Relaxed structures: P-3m1 CaMg2N2(10-11) on I-42d CdSiAs2(110)

2 cells of CaMg2N2(10-11) on 1 of CdSiAs2(110), with [1-210] along [1-11]; the film is strained by −1.6% and −2.9% in the plane and +2.0% along its normal. The learned potential PET-MAD placed the film on the substrate, for up to three pairs of terminations. DFT then relaxed up to 6 Å on each side of the interface, with the rest of the substrate held and the rest of the film rigid, and the same atoms of each slab alone.

The interface (22 As, 14 Ca, 11 Cd, 28 Mg, 28 N and 11 Si atoms), relaxed in r2SCAN+rVV10:
114
Lattice="6.8707 0 0 -1.8043 6.6295 0 0 0 56" pbc="T T F"
As 2.677 6.015 7.073
As -0.189 2.437 7.568
Si 6.366 0.138 8.024
Cd 2.218 3.59 7.968
As -0.794 5.722 9.454
Cd 1.731 6.607 9.542
Si 5.933 3.349 9.612
As 3.702 2.596 9.872
As 0.249 2.643 11.561
Cd 0.019 0.017 11.748
Si 2.505 3.314 11.758
As 2.62 5.673 11.889
As 3.515 2.352 13.653
Si 3.435 0 13.822
Cd -0.902 3.315 13.822
As -0.618 5.935 13.991
As 2.818 5.935 15.739
Si 0 0 15.908
Cd 2.533 3.315 15.908
As 0.08 2.352 16.077
As -0.822 5.667 17.825
Cd 3.435 0 17.994
Si -0.902 3.315 17.994
As 3.72 2.62 18.162
As 0.285 2.62 19.911
Cd 0 0 20.08
Si 2.533 3.315 20.08
As 2.613 5.667 20.248
As 3.515 2.352 21.997
Si 3.435 0 22.166
Cd -0.902 3.315 22.166
As -0.618 5.935 22.334
As 2.837 5.886 24.044
Si 6.864 0.014 24.221
Cd 2.548 3.253 24.347
As 0.053 2.363 24.419
As -0.751 5.67 26.092
Cd 3.503 0.055 26.242
Si 5.897 3.311 26.337
As 3.658 2.656 26.708
Cd 6.524 0.204 27.927
As 0.16 2.802 28.326
As 2.417 5.817 28.581
Si 2.443 3.479 28.674
N 2.67 3.183 30.36
Mg 0.647 4.702 30.511
Mg 4.296 4.602 30.597
Ca 4.331 1.371 30.79
Ca 0.853 1.503 31.229
N -0.916 3.627 31.401
N 4.231 6.432 31.754
N 0.76 6.456 31.776
Mg -0.931 5.462 32.491
Mg 2.49 5.699 32.494
Mg 5.936 2.975 33.326
Mg 2.587 3.041 33.562
N 0.836 2.153 34.133
N 4.278 2.143 34.226
Ca 2.554 0.322 34.322
Ca 6.046 0.318 34.34
N 2.537 5.018 34.428
N -0.911 5.156 34.559
Mg 0.768 4.119 35.141
Mg 4.306 4.121 35.18
Mg 0.857 1.747 36.253
Mg 4.292 1.747 36.253
N 2.58 0.794 36.951
N 6.016 0.794 36.951
Ca -0.912 5.575 37.105
Ca 2.524 5.575 37.105
N 0.837 3.727 37.263
N 4.272 3.727 37.263
Mg 2.56 2.775 37.961
Mg 5.996 2.775 37.961
Mg 2.592 0.399 39.03
Mg 6.027 0.399 39.03
N -0.924 6.077 39.728
N 2.511 6.077 39.728
Ca 0.824 4.228 39.883
Ca 4.259 4.228 39.883
N 2.572 2.38 40.041
N 6.007 2.38 40.041
Mg 0.86 1.428 40.738
Mg 4.296 1.428 40.738
Mg -0.912 5.681 41.808
Mg 2.523 5.681 41.808
N 0.811 4.729 42.506
N 4.246 4.729 42.506
Ca 2.559 2.881 42.66
Ca 5.994 2.881 42.66
N 0.872 1.033 42.818
N 4.307 1.033 42.818
Mg 2.596 0.081 43.516
Mg 6.031 0.081 43.516
Mg 0.832 4.331 44.577
Mg 4.267 4.331 44.577
N -0.881 3.366 45.236
N 2.554 3.366 45.236
Ca 0.867 1.502 45.425
Ca 4.302 1.502 45.425
N 0.812 6.295 45.596
N 4.248 6.295 45.596
Mg -0.898 5.358 46.315
Mg 2.537 5.358 46.315
Mg 2.576 2.927 47.273
Mg 6.012 2.927 47.273
N 0.862 1.99 47.967
N 4.297 1.99 47.967
Ca 2.603 0.24 48.326
Ca 6.039 0.24 48.326
N -0.87 4.89 48.38
N 2.565 4.89 48.38
Mg 0.852 3.908 48.952
Mg 4.288 3.908 48.952

The strained slab of P-3m1 CaMg2N2(10-11) alone (14 Ca, 28 Mg and 28 N atoms), relaxed in r2SCAN+rVV10:
70
Lattice="6.8707 0 0 -1.8043 6.6295 0 0 0 32" pbc="T T F"
Mg 0.793 4.553 6.941
Mg 4.228 4.553 6.942
N -0.92 3.568 7.503
N 2.515 3.568 7.503
Ca 0.848 1.581 7.557
Ca 4.284 1.581 7.557
N 0.783 6.468 7.915
N 4.219 6.468 7.915
Mg -0.93 5.529 8.607
Mg 2.505 5.529 8.607
Mg 2.545 3.088 9.567
Mg 5.981 3.088 9.568
N 0.834 2.144 10.275
N 4.269 2.144 10.275
Ca 2.583 0.319 10.465
Ca 6.018 0.319 10.465
N -0.907 5.087 10.639
N 2.528 5.087 10.639
Mg 0.816 4.124 11.3
Mg 4.251 4.124 11.3
Mg 0.854 1.746 12.368
Mg 4.29 1.746 12.368
N 2.578 0.793 13.066
N 6.013 0.793 13.066
Ca -0.914 5.574 13.221
Ca 2.521 5.574 13.221
N 0.834 3.726 13.379
N 4.27 3.726 13.379
Mg 2.558 2.774 14.076
Mg 5.993 2.774 14.076
Mg 2.59 0.398 15.146
Mg 6.025 0.398 15.146
N -0.927 6.075 15.844
N 2.509 6.075 15.844
Ca 0.821 4.227 15.998
Ca 4.256 4.227 15.998
N 2.569 2.379 16.157
N 6.005 2.379 16.157
Mg 0.858 1.427 16.854
Mg 4.293 1.427 16.854
Mg -0.915 5.68 17.923
Mg 2.521 5.68 17.923
N 0.809 4.728 18.621
N 4.244 4.728 18.621
Ca 2.556 2.88 18.776
Ca 5.992 2.88 18.776
N 0.869 1.032 18.934
N 4.305 1.032 18.934
Mg 2.593 0.08 19.631
Mg 6.028 0.08 19.631
Mg 0.829 4.33 20.693
Mg 4.265 4.33 20.693
N -0.884 3.365 21.352
N 2.552 3.365 21.352
Ca 0.864 1.501 21.541
Ca 4.3 1.501 21.541
N 0.81 6.294 21.712
N 4.245 6.294 21.712
Mg -0.901 5.357 22.431
Mg 2.534 5.357 22.431
Mg 2.574 2.926 23.389
Mg 6.009 2.926 23.389
N 0.859 1.989 24.083
N 4.295 1.989 24.083
Ca 2.601 0.239 24.442
Ca 6.036 0.239 24.442
N -0.872 4.889 24.496
N 2.563 4.889 24.496
Mg 0.85 3.907 25.068
Mg 4.285 3.907 25.068
